Relaxed structures: Fm-3m Rb2Se(110) on I-42d CuGaS2(101)

2 cells of Rb2Se(110) on 3 of CuGaS2(101), with [1-12] along [1-3-1]; the film is strained by +3.8% and −0.4% in the plane and −1.6% along its normal. The learned potential PET-MAD placed the film on the substrate, for up to three pairs of terminations. DFT then relaxed up to 6 Å on each side of the interface, with the rest of the substrate held and the rest of the film rigid, and the same atoms of each slab alone.

The interface (30 Cu, 30 Ga, 28 Rb, 60 S and 14 Se atoms), relaxed in r2SCAN+rVV10:
162
Lattice="7.9583 5.8653 0 -7.9583 5.8653 0 0 0 56" pbc="T T F"
S -1.647 1.563 7.329
S -4.299 7.428 7.329
S 1.006 7.428 7.329
Cu -0.073 0.267 7.883
Cu -2.726 6.132 7.883
Cu 2.58 6.132 7.883
Cu -0.305 2.854 8.535
Cu -2.958 8.719 8.535
Cu 2.348 8.719 8.535
S -6.537 4.95 8.835
S -1.231 4.95 8.835
S 4.074 4.95 8.835
Ga -5.22 6.821 9.286
Ga 0.085 6.821 9.286
Ga 5.391 6.821 9.286
S 1.361 2.685 9.992
S -1.292 8.55 9.992
S 4.013 8.55 9.992
Ga -2.66 4.486 10.581
Ga 2.645 4.486 10.581
Ga -0.008 10.351 10.581
S -3.987 6.245 11.165
S 1.318 6.245 11.165
S 6.624 6.245 11.165
Cu 0.001 2.138 11.743
Cu -2.652 8.004 11.743
Cu 2.654 8.004 11.743
S -1.324 3.899 12.342
S 3.982 3.899 12.342
S 1.329 9.764 12.342
Cu -5.306 5.665 12.934
Cu 0 5.665 12.934
Cu 5.306 5.665 12.934
S 1.326 1.565 13.523
S -1.326 7.43 13.523
S 3.979 7.43 13.523
Ga -2.653 3.332 14.117
Ga 2.653 3.332 14.117
Ga 0 9.197 14.117
S -3.982 5.098 14.708
S 1.324 5.098 14.708
S 6.629 5.098 14.708
Ga 0 0.999 15.3
Ga -2.653 6.865 15.3
Ga 2.653 6.865 15.3
S -1.326 2.767 15.893
S -3.979 8.632 15.893
S 1.326 8.632 15.893
Cu -5.306 4.532 16.482
Cu 0 4.532 16.482
Cu 5.306 4.532 16.482
S -6.629 6.298 17.074
S -1.324 6.298 17.074
S 3.982 6.298 17.074
Cu -2.653 2.199 17.665
Cu 2.653 2.199 17.665
Cu 0 8.065 17.665
S -3.979 3.964 18.255
S 1.326 3.964 18.255
S -1.326 9.83 18.255
Ga -2.653 5.732 18.848
Ga 2.653 5.732 18.848
Ga 0 11.597 18.848
S -1.329 1.633 19.44
S -3.982 7.498 19.44
S 1.324 7.498 19.44
Ga 0 3.399 20.031
Ga -2.653 9.264 20.031
Ga 2.653 9.264 20.031
S -6.632 5.166 20.625
S -1.326 5.166 20.625
S 3.979 5.166 20.625
Cu -5.306 6.931 21.214
Cu 0 6.932 21.214
Cu 5.306 6.931 21.214
S 1.329 2.832 21.806
S -1.324 8.698 21.806
S 3.982 8.698 21.806
Cu -2.653 4.599 22.397
Cu 2.653 4.599 22.397
Cu 0 10.464 22.397
S -3.979 6.364 22.987
S 1.326 6.364 22.987
S 6.632 6.364 22.987
Ga 0 2.266 23.58
Ga -2.653 8.131 23.58
Ga 2.653 8.131 23.58
S -1.329 4.032 24.172
S 3.977 4.032 24.172
S 1.324 9.898 24.172
Ga 5.302 5.805 24.743
Ga -5.294 5.808 24.788
Ga 0.033 5.756 24.767
S -1.313 7.536 25.335
S 4.013 7.587 25.337
S 1.323 1.708 25.354
Cu 2.706 3.419 25.98
Cu -2.623 3.487 25.994
Cu -0.026 9.322 26.001
S 1.358 5.188 26.526
S -3.921 5.285 26.548
S 6.635 5.278 26.517
Cu -0.033 1.207 27.137
Cu 2.717 6.918 27.086
Cu -2.577 7.094 27.228
S 1.485 8.761 27.606
S -1.387 2.908 27.823
S -3.965 8.805 27.796
Ga 0.101 4.564 28.339
Ga -5.277 4.798 28.343
Ga 5.27 4.777 28.302
Ga -0.578 8.418 28.412
S -6.571 6.56 28.828
S 3.97 6.479 28.924
S -1.235 6.353 28.962
Ga 2.744 2.34 29.72
Ga -2.706 2.388 29.689
S -1.219 9.931 29.897
S -4.258 4.015 30.169
S 1.323 4.107 30.167
Rb 1.532 7.351 30.864
Se -1.895 1.888 31.821
Rb -7.081 5.793 31.806
Se -4.163 7.65 31.764
Rb 4.247 5.017 31.908
Rb -1.722 5.231 31.941
Rb 2.095 2.559 34.594
Rb -1.735 8.427 34.643
Se 0.394 5.688 34.66
Rb 2.317 8.545 34.768
Rb -1.454 2.531 34.964
Se 0.234 11.225 34.968
Rb -5.67 5.538 37.531
Rb -1.762 5.537 37.531
Rb 2.289 5.538 37.531
Rb 6.196 5.537 37.531
Se -3.712 8.466 37.532
Se 4.246 8.466 37.532
Rb -1.69 2.605 40.312
Rb 2.217 2.605 40.312
Se 0.267 5.534 40.313
Rb -1.69 8.47 40.312
Rb 2.217 8.47 40.312
Se 0.267 11.399 40.313
Rb -5.67 5.538 43.092
Rb -1.762 5.537 43.092
Rb 2.289 5.538 43.092
Rb 6.196 5.537 43.092
Se -3.712 8.466 43.094
Se 4.246 8.466 43.094
Rb -1.66 2.61 45.824
Rb 2.188 2.608 45.816
Rb -1.66 8.475 45.824
Rb 2.188 8.474 45.816
Se 0.258 5.544 45.971
Se 0.258 11.409 45.971
Se -3.724 8.481 48.473
Se 4.234 8.481 48.473
Rb -1.886 5.543 48.658
Rb 6.073 5.543 48.658
Rb -5.567 5.55 48.672
Rb 2.392 5.55 48.672

The strained slab of Fm-3m Rb2Se(110) alone (28 Rb and 14 Se atoms), relaxed in r2SCAN+rVV10:
42
Lattice="7.9583 5.8653 0 -7.9583 5.8653 0 0 0 30.24" pbc="T T F"
Rb -5.599 5.549 6.765
Rb -1.909 5.54 6.783
Rb 2.365 5.549 6.763
Rb 6.042 5.539 6.788
Se -3.754 8.476 6.958
Se 4.203 8.48 6.962
Se 0.236 5.538 9.47
Se 0.231 11.405 9.473
Rb -1.686 2.609 9.604
Rb 2.158 2.608 9.61
Rb -1.686 8.471 9.603
Rb 2.159 8.468 9.615
Rb -5.693 5.534 12.336
Rb -1.785 5.534 12.336
Rb 2.265 5.534 12.336
Rb 6.173 5.534 12.336
Se -3.736 8.463 12.338
Se 4.222 8.463 12.338
Rb -1.714 2.601 15.117
Rb 2.194 2.601 15.117
Se 0.243 5.53 15.119
Rb -1.714 8.466 15.117
Rb 2.194 8.466 15.117
Se 0.243 11.395 15.119
Rb -5.693 5.534 17.898
Rb -1.785 5.534 17.898
Rb 2.265 5.534 17.898
Rb 6.173 5.534 17.898
Se -3.736 8.463 17.9
Se 4.222 8.463 17.9
Rb -1.683 2.606 20.629
Rb 2.164 2.604 20.622
Rb -1.683 8.471 20.629
Rb 2.164 8.47 20.622
Se 0.235 5.54 20.777
Se 0.235 11.405 20.777
Se -3.748 8.477 23.279
Se 4.211 8.477 23.279
Rb -5.59 5.546 23.477
Rb -1.909 5.54 23.464
Rb 2.368 5.546 23.477
Rb 6.049 5.54 23.464

The interface (30 Cu, 30 Ga, 28 Rb, 60 S and 14 Se atoms), relaxed in r2SCAN+rVV10:
162
Lattice="7.9583 5.8653 0 -7.9583 5.8653 0 0 0 56" pbc="T T F"
S -6.631 5.031 7.143
S -1.326 5.031 7.143
S 3.98 5.031 7.143
S 1.266 2.735 8.13
S -1.387 8.601 8.13
S 3.919 8.601 8.13
Ga -5.686 6.636 8.268
Ga -0.381 6.636 8.268
Ga 4.925 6.636 8.268
Ga -2.661 4.394 8.822
Ga 2.645 4.394 8.822
Ga -0.008 10.259 8.822
S -3.904 6.236 9.551
S 1.401 6.236 9.551
S 6.707 6.236 9.551
Cu 0.099 2.175 10.011
Cu -2.554 8.04 10.011
Cu 2.752 8.04 10.011
S -1.339 3.873 10.653
S 3.967 3.873 10.653
S 1.314 9.738 10.653
Cu -5.339 5.646 11.234
Cu -0.033 5.646 11.234
Cu 5.272 5.646 11.234
S 1.327 1.569 11.845
S -1.326 7.435 11.845
S 3.98 7.435 11.845
Ga -2.653 3.332 12.435
Ga 2.653 3.332 12.435
Ga 0 9.197 12.435
S -3.982 5.098 13.026
S 1.324 5.098 13.026
S 6.629 5.098 13.026
Ga 0 0.999 13.618
Ga -2.653 6.865 13.618
Ga 2.653 6.865 13.618
S -1.326 2.767 14.211
S -3.979 8.632 14.211
S 1.326 8.632 14.211
Cu -5.306 4.532 14.801
Cu 0 4.532 14.801
Cu 5.306 4.532 14.801
S -6.629 6.298 15.392
S -1.324 6.298 15.392
S 3.982 6.298 15.392
Cu -2.653 2.199 15.984
Cu 2.653 2.199 15.984
Cu 0 8.065 15.984
S -3.979 3.964 16.573
S 1.326 3.964 16.573
S -1.326 9.83 16.573
Ga -2.653 5.732 17.167
Ga 2.653 5.732 17.167
Ga 0 11.597 17.167
S -1.329 1.633 17.758
S -3.982 7.498 17.758
S 1.324 7.498 17.758
Ga 0 3.399 18.35
Ga -2.653 9.264 18.35
Ga 2.653 9.264 18.35
S -6.632 5.166 18.943
S -1.326 5.166 18.943
S 3.979 5.166 18.943
Cu -5.306 6.931 19.532
Cu 0 6.932 19.532
Cu 5.306 6.931 19.532
S 1.329 2.832 20.124
S -1.324 8.698 20.124
S 3.982 8.698 20.124
Cu -2.653 4.599 20.715
Cu 2.653 4.599 20.715
Cu 0 10.464 20.715
S -3.979 6.364 21.305
S 1.326 6.364 21.305
S 6.632 6.364 21.305
Ga 0 2.266 21.898
Ga -2.653 8.131 21.898
Ga 2.653 8.131 21.898
S -1.329 4.032 22.49
S 3.977 4.032 22.49
S 1.324 9.898 22.49
Ga -5.306 5.798 23.081
Ga 0 5.798 23.081
Ga 5.306 5.799 23.081
S 1.326 1.701 23.675
S -1.326 7.566 23.675
S 3.979 7.566 23.675
Cu -2.653 3.466 24.264
Cu 2.653 3.466 24.264
Cu 0 9.331 24.264
S 1.355 5.24 24.832
S -3.973 5.227 24.86
S 6.631 5.229 24.868
Cu -0.02 1.134 25.438
Cu -2.599 6.952 25.492
Cu 2.633 7.026 25.46
S -1.309 2.932 26.017
S -3.929 8.75 25.963
S 1.272 8.761 26.075
Ga -5.301 4.611 26.634
Ga 0.047 4.67 26.612
Ga 5.33 4.615 26.664
S -6.6 6.425 27.155
S -1.223 6.448 27.246
S 4.036 6.447 27.164
Ga 2.792 2.271 27.769
Ga -2.608 2.353 27.819
Ga 0.081 8.237 27.989
S 1.531 4.183 28.337
Cu -2.995 5.982 28.428
S -4.037 4.02 28.453
Cu 7.639 6.079 28.524
S -1.395 9.948 28.55
Cu 2.402 6.315 28.629
Cu 0.046 3 29.257
S -4.097 7.514 29.574
S -1.526 1.683 29.679
S 1.201 7.689 29.858
Cu -2.676 9.161 30.227
Cu 3.084 8.817 30.355
Rb -1.362 6.041 31.675
Rb 2.754 5.839 32.144
Rb -5.323 6.07 32.163
Se -3.624 3.142 32.303
Rb 6.589 5.986 32.345
Se -3.059 9.069 32.521
Rb -1.397 3.122 34.879
Se 0.621 5.89 34.857
Rb 2.595 3.035 34.989
Se -7.303 6.047 34.996
Rb 2.457 8.875 35.026
Rb -1.148 8.844 35.137
Se -3.338 3.016 37.735
Rb -5.295 5.952 37.733
Rb -1.388 5.952 37.733
Rb 2.663 5.952 37.733
Rb 6.571 5.952 37.733
Se -3.338 8.881 37.735
Rb -1.316 3.02 40.514
Rb 2.592 3.019 40.514
Se -7.317 5.949 40.516
Se 0.641 5.949 40.516
Rb -1.316 8.885 40.514
Rb 2.592 8.885 40.514
Se -3.338 3.016 43.297
Rb -5.295 5.952 43.295
Rb -1.388 5.952 43.295
Rb 2.663 5.952 43.295
Rb 6.571 5.952 43.295
Se -3.338 8.881 43.297
Rb -1.285 3.025 46.026
Rb 2.562 3.023 46.019
Rb -1.285 8.89 46.026
Rb 2.562 8.888 46.019
Se -7.326 5.958 46.174
Se 0.633 5.958 46.174
Se -3.35 3.03 48.676
Se -3.35 8.896 48.676
Rb -5.192 5.965 48.874
Rb -1.511 5.958 48.861
Rb 2.766 5.965 48.874
Rb 6.447 5.958 48.861
